Relaxed structures: I41md NbP(101) on Fm-3m Al(111)

6 cells of NbP(101) on 17 of Al(111), with [1-5-1] along [3-41]; the film is strained by −0.3% and −1.7% in the plane and +0.9% along its normal. The learned potential PET-MAD placed the film on the substrate, for up to three pairs of terminations. DFT then relaxed up to 6 Å on each side of the interface, with the rest of the substrate held and the rest of the film rigid, and the same atoms of each slab alone.

The interface (102 Al, 48 Nb and 48 P atoms), relaxed in r2SCAN+rVV10:
198
Lattice="-2.8127 9.7434 0 -9.8444 -7.3076 0 0 0 38.4" pbc="T T F"
Al -9.846 -4.069 6.513
Al -7.034 -4.069 6.513
Al -11.252 -1.633 6.513
Al -8.44 -1.633 6.513
Al -5.627 -1.633 6.513
Al -2.814 -1.633 6.513
Al -9.846 0.803 6.513
Al -7.034 0.803 6.513
Al -4.221 0.803 6.513
Al -1.408 0.803 6.513
Al -11.252 3.239 6.513
Al -8.44 3.239 6.513
Al -5.627 3.239 6.513
Al -2.814 3.239 6.513
Al -7.034 5.675 6.513
Al -4.221 5.675 6.513
Al -2.814 8.111 6.513
Al -9.843 -5.688 8.832
Al -8.437 -3.252 8.832
Al -5.624 -3.252 8.832
Al -9.843 -0.816 8.832
Al -7.03 -0.816 8.832
Al -4.217 -0.816 8.832
Al -1.405 -0.816 8.832
Al -11.249 1.62 8.832
Al -8.437 1.62 8.832
Al -5.624 1.62 8.832
Al -2.811 1.62 8.832
Al -9.843 4.056 8.832
Al -7.03 4.056 8.832
Al -4.217 4.056 8.832
Al -1.405 4.056 8.832
Al -5.624 6.492 8.832
Al -2.811 6.492 8.832
Al -8.438 -4.872 11.128
Al -9.844 -2.436 11.128
Al -7.032 -2.436 11.128
Al -4.219 -2.436 11.128
Al -11.251 0 11.128
Al -8.438 0 11.128
Al -5.625 0 11.128
Al -2.813 0 11.128
Al 0 0 11.128
Al -9.844 2.436 11.128
Al -7.032 2.436 11.128
Al -4.219 2.436 11.128
Al -1.406 2.436 11.128
Al -8.438 4.872 11.128
Al -5.625 4.872 11.128
Al -2.813 4.872 11.128
Al -4.219 7.308 11.128
Al -9.844 -4.06 13.425
Al -7.032 -4.06 13.425
Al -11.251 -1.624 13.425
Al -8.438 -1.624 13.425
Al -5.625 -1.624 13.425
Al -2.813 -1.624 13.425
Al -9.844 0.812 13.425
Al -7.032 0.812 13.425
Al -4.219 0.812 13.425
Al -1.406 0.812 13.425
Al -11.251 3.248 13.425
Al -8.438 3.248 13.425
Al -5.625 3.248 13.425
Al -2.813 3.248 13.425
Al -7.032 5.684 13.425
Al -4.219 5.684 13.425
Al -2.813 8.119 13.425
Al -8.452 1.637 15.637
Al -9.852 4.112 15.621
Al -5.564 6.459 15.649
Al -9.831 -5.693 15.734
Al -7.048 -0.818 15.729
Al -4.173 -0.816 15.701
Al -1.394 -0.795 15.743
Al -5.586 1.601 15.658
Al -4.215 3.992 15.679
Al -7.066 4.113 15.65
Al -2.785 6.503 15.683
Al -8.424 -3.19 15.779
Al -9.854 -0.769 15.761
Al -11.267 1.614 15.846
Al -2.823 1.61 15.817
Al -1.369 4.076 15.765
Al -5.672 -3.232 15.859
Al -6.987 2.488 17.712
Al -3.922 -2.376 17.845
Al -5.631 -0.046 17.89
Al -9.69 2.731 17.878
Al -5.637 4.748 17.905
Al -2.872 4.735 17.901
Al -8.441 -4.827 17.986
Al -8.45 0.185 18.029
Al -1.287 2.411 18.047
Al -4.037 7.17 17.996
Al -10.028 -2.059 18.175
Al -0.149 -0.092 18.162
Al -2.81 0.113 18.308
Al -8.219 5.077 18.41
Al -7.332 -2.508 18.585
Al -11.119 0.348 18.588
Al -4.388 2.328 18.599
P -9.478 -5.958 19.985
P -4.632 -2.276 20.027
P -7.074 -0.256 19.972
P -2.269 3.432 19.969
P -4.778 5.486 19.975
P -9.688 1.815 20.051
Nb -9.607 -3.517 20.396
Nb -7.249 2.252 20.411
Nb -9.873 4.272 20.402
Nb -2.332 5.873 20.367
Nb -5.011 7.955 20.402
Nb -4.691 0.222 20.457
Nb -9.285 -0.364 21.172
Nb -1.822 1.277 21.195
Nb -11.887 1.678 21.186
Nb -6.954 5.344 21.232
Nb -6.732 -2.353 21.28
Nb -4.39 3.336 21.266
P -10.678 -2.163 22.234
P -3.437 7.188 22.226
P -8.11 -4.174 22.269
P -3.188 -0.515 22.288
P -5.774 1.522 22.276
P -8.345 3.545 22.254
P -5.151 -3.04 23.11
P -7.751 -0.992 23.097
P -0.246 0.612 23.064
P -10.318 1.004 23.053
P -2.811 2.645 23.079
P -5.397 4.69 23.107
Nb -10.247 -4.242 23.621
Nb -5.327 -0.578 23.637
Nb -7.912 1.451 23.622
Nb -10.486 3.469 23.616
Nb -2.973 5.109 23.618
Nb -5.552 7.138 23.628
Nb -7.297 -3.101 24.427
Nb -9.881 -1.077 24.417
Nb -2.368 0.553 24.427
Nb -4.949 2.583 24.426
Nb -7.532 4.609 24.428
Nb -2.608 8.261 24.406
P -8.694 -4.913 25.506
P -3.772 -1.259 25.506
P -6.35 0.771 25.506
P -8.928 2.8 25.506
P -1.428 4.424 25.506
P -4.006 6.454 25.506
P -5.738 -3.776 26.304
P -8.316 -1.746 26.304
P -0.815 -0.122 26.304
P -10.894 0.284 26.304
P -3.394 1.908 26.304
P -5.972 3.938 26.304
Nb -5.906 -1.327 26.844
Nb -8.484 0.703 26.844
Nb -0.984 2.327 26.844
Nb -11.062 2.733 26.844
Nb -3.562 4.356 26.844
Nb -6.14 6.386 26.844
Nb -7.87 -3.839 27.652
Nb -10.449 -1.809 27.652
Nb -2.948 -0.185 27.652
Nb -5.526 1.845 27.652
Nb -8.105 3.875 27.652
Nb -3.183 7.529 27.652
P -9.278 -5.662 28.705
P -4.356 -2.009 28.705
P -6.934 0.021 28.705
P -9.512 2.051 28.705
P -2.012 3.675 28.705
P -4.59 5.705 28.705
P -6.317 -4.517 29.572
P -8.896 -2.488 29.572
P -1.395 -0.864 29.572
P -11.474 -0.458 29.572
P -3.974 1.166 29.572
P -6.552 3.196 29.572
Nb -6.46 -2.037 30.093
Nb -9.038 -0.007 30.093
Nb -1.538 1.617 30.093
Nb -11.617 2.022 30.093
Nb -4.116 3.646 30.093
Nb -6.694 5.676 30.093
Nb -8.502 -4.644 30.749
Nb -11.081 -2.614 30.749
Nb -3.58 -0.99 30.749
Nb -6.158 1.04 30.749
Nb -8.737 3.07 30.749
Nb -3.814 6.723 30.749
P -9.757 -6.292 31.965
P -4.835 -2.638 31.965
P -7.413 -0.608 31.965
P -9.991 1.422 31.965
P -2.491 3.046 31.965
P -5.069 5.076 31.965

The strained slab of I41md NbP(101) alone (48 Nb and 48 P atoms), relaxed in r2SCAN+rVV10:
96
Lattice="-2.8127 9.7434 0 -9.8444 -7.3076 0 0 0 25.6" pbc="T T F"
P -9.494 -5.927 6.801
P -4.572 -2.273 6.801
P -7.15 -0.243 6.801
P -9.729 1.787 6.801
P -2.228 3.411 6.802
P -4.806 5.441 6.801
Nb -9.688 -3.513 7.325
Nb -4.765 0.141 7.325
Nb -7.343 2.171 7.325
Nb -9.922 4.201 7.325
Nb -2.421 5.825 7.325
Nb -5 7.855 7.325
Nb -6.712 -2.342 8.07
Nb -9.29 -0.312 8.07
Nb -1.79 1.312 8.07
Nb -11.868 1.718 8.07
Nb -4.368 3.342 8.07
Nb -6.946 5.371 8.07
P -8.109 -4.155 9.113
P -10.687 -2.125 9.113
P -3.187 -0.501 9.113
P -5.765 1.528 9.113
P -8.343 3.558 9.113
P -3.421 7.212 9.113
P -5.164 -3.033 9.943
P -7.743 -1.003 9.943
P -0.242 0.621 9.943
P -10.321 1.027 9.943
P -2.82 2.651 9.943
P -5.399 4.681 9.943
Nb -10.247 -4.224 10.469
Nb -5.325 -0.57 10.469
Nb -7.903 1.46 10.469
Nb -10.481 3.49 10.469
Nb -2.981 5.114 10.469
Nb -5.559 7.143 10.469
Nb -7.3 -3.099 11.271
Nb -9.878 -1.069 11.271
Nb -2.377 0.555 11.271
Nb -4.956 2.584 11.271
Nb -7.534 4.614 11.271
Nb -2.612 8.268 11.271
P -8.694 -4.904 12.358
P -3.772 -1.25 12.358
P -6.35 0.779 12.358
P -8.929 2.809 12.358
P -1.428 4.433 12.358
P -4.006 6.463 12.358
P -5.738 -3.767 13.156
P -8.316 -1.737 13.156
P -0.816 -0.113 13.156
P -10.895 0.293 13.156
P -3.394 1.917 13.156
P -5.972 3.946 13.156
Nb -5.906 -1.318 13.696
Nb -8.484 0.712 13.696
Nb -0.984 2.335 13.696
Nb -11.063 2.741 13.696
Nb -3.562 4.365 13.696
Nb -6.141 6.395 13.696
Nb -7.871 -3.83 14.504
Nb -10.449 -1.8 14.504
Nb -2.948 -0.176 14.504
Nb -5.527 1.854 14.504
Nb -8.105 3.884 14.504
Nb -3.183 7.538 14.504
P -9.278 -5.654 15.557
P -4.356 -2 15.557
P -6.934 0.03 15.557
P -9.513 2.06 15.557
P -2.012 3.684 15.557
P -4.59 5.714 15.557
P -6.318 -4.508 16.424
P -8.896 -2.479 16.424
P -1.395 -0.855 16.424
P -11.474 -0.449 16.424
P -3.974 1.175 16.424
P -6.552 3.205 16.424
Nb -6.46 -2.028 16.945
Nb -9.039 0.001 16.945
Nb -1.538 1.625 16.945
Nb -11.617 2.031 16.945
Nb -4.116 3.655 16.945
Nb -6.695 5.685 16.945
Nb -8.503 -4.635 17.601
Nb -11.081 -2.605 17.601
Nb -3.58 -0.981 17.601
Nb -6.159 1.049 17.601
Nb -8.737 3.079 17.601
Nb -3.815 6.732 17.601
P -9.757 -6.283 18.817
P -4.835 -2.629 18.817
P -7.413 -0.599 18.817
P -9.992 1.431 18.817
P -2.491 3.055 18.817
P -5.069 5.085 18.817

The interface (102 Al, 48 Nb and 48 P atoms), relaxed in r2SCAN+rVV10:
198
Lattice="-2.8127 9.7434 0 -9.8444 -7.3076 0 0 0 38.4" pbc="T T F"
Al -9.846 -4.069 6.783
Al -7.034 -4.069 6.783
Al -11.252 -1.633 6.783
Al -8.44 -1.633 6.783
Al -5.627 -1.633 6.783
Al -2.814 -1.633 6.783
Al -9.846 0.803 6.783
Al -7.034 0.803 6.783
Al -4.221 0.803 6.783
Al -1.408 0.803 6.783
Al -11.252 3.239 6.783
Al -8.44 3.239 6.783
Al -5.627 3.239 6.783
Al -2.814 3.239 6.783
Al -7.034 5.675 6.783
Al -4.221 5.675 6.783
Al -2.814 8.111 6.783
Al -9.843 -5.688 9.102
Al -8.437 -3.252 9.102
Al -5.624 -3.252 9.102
Al -9.843 -0.816 9.102
Al -7.03 -0.816 9.102
Al -4.217 -0.816 9.102
Al -1.405 -0.816 9.102
Al -11.249 1.62 9.102
Al -8.437 1.62 9.102
Al -5.624 1.62 9.102
Al -2.811 1.62 9.102
Al -9.843 4.056 9.102
Al -7.03 4.056 9.102
Al -4.217 4.056 9.102
Al -1.405 4.056 9.102
Al -5.624 6.492 9.102
Al -2.811 6.492 9.102
Al -8.438 -4.872 11.398
Al -9.844 -2.436 11.398
Al -7.032 -2.436 11.398
Al -4.219 -2.436 11.398
Al -11.251 0 11.398
Al -8.438 0 11.398
Al -5.625 0 11.398
Al -2.813 0 11.398
Al 0 0 11.398
Al -9.844 2.436 11.398
Al -7.032 2.436 11.398
Al -4.219 2.436 11.398
Al -1.406 2.436 11.398
Al -8.438 4.872 11.398
Al -5.625 4.872 11.398
Al -2.813 4.872 11.398
Al -4.219 7.308 11.398
Al -9.844 -4.06 13.695
Al -7.032 -4.06 13.695
Al -11.251 -1.624 13.695
Al -8.438 -1.624 13.695
Al -5.625 -1.624 13.695
Al -2.813 -1.624 13.695
Al -9.844 0.812 13.695
Al -7.032 0.812 13.695
Al -4.219 0.812 13.695
Al -1.406 0.812 13.695
Al -11.251 3.248 13.695
Al -8.438 3.248 13.695
Al -5.625 3.248 13.695
Al -2.813 3.248 13.695
Al -7.032 5.684 13.695
Al -4.219 5.684 13.695
Al -2.813 8.119 13.695
Al -7.082 -0.838 15.912
Al -9.852 -0.73 15.928
Al -5.583 1.587 15.915
Al -1.356 4.035 15.948
Al -7.048 4.128 15.902
Al -9.872 -5.697 15.978
Al -8.417 -3.271 15.985
Al -5.648 -3.231 15.999
Al -4.181 -0.851 16.012
Al -1.396 -0.829 16.033
Al -8.445 1.603 15.984
Al -2.807 1.643 16.037
Al -4.275 4.037 15.992
Al -9.845 4.051 16.033
Al -2.78 6.467 15.989
Al -11.268 1.626 16.086
Al -5.65 6.47 16.08
Al -6.945 2.555 17.978
Al -9.808 -2.238 18.063
Al -5.759 -0.032 18.054
Al -2.732 4.598 18.108
Al -8.647 -4.833 18.285
Al -2.817 -0.004 18.309
Al -8.378 4.946 18.327
Al -4.051 7.061 18.297
Al -7.065 -2.388 18.386
Al -4.304 -2.381 18.413
Al -9.711 2.499 18.38
Al -2.81 9.724 18.392
Al -4.288 2.418 18.466
Al -8.433 0.032 18.555
Al -5.616 4.844 18.579
Al -1.505 2.27 18.71
Al -11.09 0.296 19.056
P -9.919 -3.392 20.092
P -2.448 -1.692 20.074
P -10.035 4.292 20.084
P -2.639 5.901 20.064
P -4.888 0.249 20.163
P -7.587 2.217 20.155
P -7.196 5.375 20.708
P -6.994 -2.356 20.811
P -12.177 1.772 20.811
P -4.658 3.358 20.766
P -9.492 -0.351 20.874
P -2.058 1.317 20.904
Nb -4.797 5.84 21.329
Nb -9.455 -5.533 21.359
Nb -4.562 -1.929 21.381
Nb -7.111 0.119 21.386
Nb -9.736 2.146 21.39
Nb -2.231 3.769 21.37
Nb -6.493 -4.402 22.207
Nb -9.085 -2.398 22.224
Nb -1.596 -0.751 22.223
Nb -11.664 -0.334 22.183
Nb -4.172 1.303 22.247
Nb -6.75 3.32 22.195
P -3.24 5.155 23.249
P -10.502 -4.197 23.262
P -5.568 -0.546 23.282
P -8.142 1.492 23.267
P -10.729 3.533 23.259
P -5.815 7.17 23.257
P -7.535 -3.061 24.089
P -10.127 -1.026 24.077
P -2.619 0.599 24.098
P -5.203 2.638 24.093
P -7.774 4.658 24.082
P -2.848 8.307 24.081
Nb -10.048 -6.284 24.601
Nb -5.127 -2.632 24.606
Nb -7.708 -0.6 24.603
Nb -10.284 1.43 24.597
Nb -2.786 3.062 24.598
Nb -5.363 5.09 24.6
Nb -7.105 -5.161 25.413
Nb -9.684 -3.131 25.413
Nb -2.183 -1.508 25.413
Nb -4.761 0.522 25.413
Nb -7.34 2.552 25.413
Nb -2.418 6.206 25.413
P -6.16 -1.285 26.494
P -8.739 0.745 26.494
P -1.238 2.369 26.494
P -11.317 2.775 26.494
P -3.816 4.399 26.494
P -6.395 6.429 26.494
P -8.166 -3.853 27.305
P -10.745 -1.823 27.305
P -3.244 -0.199 27.305
P -5.822 1.831 27.305
P -8.401 3.861 27.305
P -3.478 7.514 27.305
Nb -5.739 -3.413 27.791
Nb -8.318 -1.383 27.791
Nb -0.817 0.241 27.791
Nb -10.896 0.647 27.791
Nb -3.396 2.271 27.791
Nb -5.974 4.301 27.791
Nb -10.276 -3.887 28.692
Nb -5.354 -0.233 28.692
Nb -7.932 1.797 28.692
Nb -10.51 3.827 28.692
Nb -3.01 5.451 28.692
Nb -5.588 7.481 28.692
P -6.784 -2.084 29.612
P -9.363 -0.054 29.612
P -1.862 1.57 29.612
P -11.941 1.976 29.612
P -4.44 3.6 29.612
P -7.019 5.629 29.612
P -8.716 -4.556 30.69
P -3.794 -0.902 30.69
P -6.372 1.128 30.69
P -8.95 3.158 30.69
P -1.45 4.782 30.69
P -4.028 6.812 30.69
Nb -6.256 -4.069 30.989
Nb -8.834 -2.039 30.989
Nb -1.334 -0.415 30.989
Nb -11.412 -0.009 30.989
Nb -3.912 1.615 30.989
Nb -6.49 3.644 30.989
Nb -6.065 -1.143 31.667
Nb -8.643 0.887 31.667
Nb -1.143 2.511 31.667
Nb -11.222 2.917 31.667
Nb -3.721 4.541 31.667
Nb -6.299 6.57 31.667

The strained slab of I41md NbP(101) alone (48 Nb and 48 P atoms), relaxed in r2SCAN+rVV10:
96
Lattice="-2.8127 9.7434 0 -9.8444 -7.3076 0 0 0 25.6" pbc="T T F"
P -7.296 -5.385 7.023
P -9.874 -3.355 7.023
P -2.373 -1.731 7.023
P -4.952 0.299 7.023
P -7.53 2.328 7.023
P -2.608 5.982 7.023
P -6.977 -2.307 7.783
P -9.556 -0.277 7.783
P -2.055 1.347 7.783
P -12.134 1.753 7.783
P -4.633 3.377 7.783
P -7.212 5.407 7.783
Nb -9.469 -5.513 8.268
Nb -4.546 -1.86 8.268
Nb -7.125 0.17 8.268
Nb -9.703 2.2 8.268
Nb -2.202 3.824 8.268
Nb -4.781 5.854 8.268
Nb -6.519 -4.39 9.081
Nb -9.097 -2.36 9.081
Nb -1.597 -0.736 9.081
Nb -11.675 -0.33 9.081
Nb -4.175 1.294 9.081
Nb -6.753 3.324 9.081
P -10.504 -4.179 10.179
P -5.582 -0.525 10.179
P -8.16 1.505 10.179
P -10.738 3.535 10.179
P -3.238 5.159 10.179
P -5.816 7.188 10.179
P -7.554 -3.054 11.018
P -10.133 -1.025 11.018
P -2.632 0.599 11.018
P -5.21 2.629 11.018
P -7.789 4.659 11.018
P -2.866 8.313 11.018
Nb -10.059 -6.275 11.541
Nb -5.137 -2.621 11.541
Nb -7.715 -0.591 11.541
Nb -10.293 1.439 11.541
Nb -2.793 3.063 11.541
Nb -5.371 5.093 11.541
Nb -7.111 -5.147 12.348
Nb -9.689 -3.118 12.348
Nb -2.188 -1.494 12.348
Nb -4.767 0.536 12.348
Nb -7.345 2.566 12.348
Nb -2.423 6.22 12.348
P -6.165 -1.271 13.43
P -8.744 0.759 13.43
P -1.243 2.383 13.43
P -11.322 2.789 13.43
P -3.822 4.413 13.43
P -6.4 6.443 13.43
P -8.171 -3.839 14.24
P -10.75 -1.809 14.24
P -3.249 -0.185 14.24
P -5.827 1.845 14.24
P -8.406 3.874 14.24
P -3.484 7.528 14.24
Nb -5.745 -3.399 14.726
Nb -8.323 -1.369 14.726
Nb -0.822 0.255 14.726
Nb -10.901 0.661 14.726
Nb -3.401 2.285 14.726
Nb -5.979 4.315 14.726
Nb -10.281 -3.873 15.627
Nb -5.359 -0.219 15.627
Nb -7.937 1.811 15.627
Nb -10.516 3.841 15.627
Nb -3.015 5.464 15.627
Nb -5.593 7.494 15.627
P -6.79 -2.07 16.547
P -9.368 -0.04 16.547
P -1.867 1.583 16.547
P -11.946 1.989 16.547
P -4.446 3.613 16.547
P -7.024 5.643 16.547
P -8.721 -4.542 17.625
P -3.799 -0.888 17.625
P -6.377 1.142 17.625
P -8.956 3.172 17.625
P -1.455 4.796 17.625
P -4.034 6.826 17.625
Nb -6.261 -4.055 17.924
Nb -8.839 -2.025 17.924
Nb -1.339 -0.402 17.924
Nb -11.418 0.004 17.924
Nb -3.917 1.628 17.924
Nb -6.495 3.658 17.924
Nb -6.07 -1.129 18.602
Nb -8.649 0.901 18.602
Nb -1.148 2.525 18.602
Nb -11.227 2.93 18.602
Nb -3.726 4.554 18.602
Nb -6.305 6.584 18.602
